Relaxed point defects in Ta2HfBeB5 (C2)

Each is one defect in a periodic cell, named by the atoms that it adds and removes. Nearby atoms may have rearranged, and its site needn't be the most stable one. Unless it was free, the lattice is the bulk crystal's, which may come from another functional.

One interstitial H atom (B10Be2HHf2Ta4), relaxed in r2SCAN with the lattice free:
19
Lattice="4.7609 -2.7478 0.0013 9.5246 0.0049 0.0027 12.6985 0.0067 6.6879" pbc="T T T"
B 7.894 -0.954 0.011
B 4.759 -0.857 0.01
B 6.347 0.001 0.021
Be 9.525 -0.01 0.01
B 7.934 -2.745 0.088
Ta 9.518 -1.837 1.696
Hf 12.698 -1.832 1.679
Ta 15.877 -1.838 1.671
B 7.994 -0.959 3.305
B 14.229 -0.952 3.327
B 11.114 -0.842 3.319
Be 6.348 -0.013 3.31
B 9.528 0.001 3.326
B 12.697 0.003 3.351
H 15.917 -0.018 4.78
Ta 15.864 -1.873 5.027
Ta 12.735 -1.819 5.002
Hf 19.024 -1.81 5.02
B 23.857 -0.938 6.687
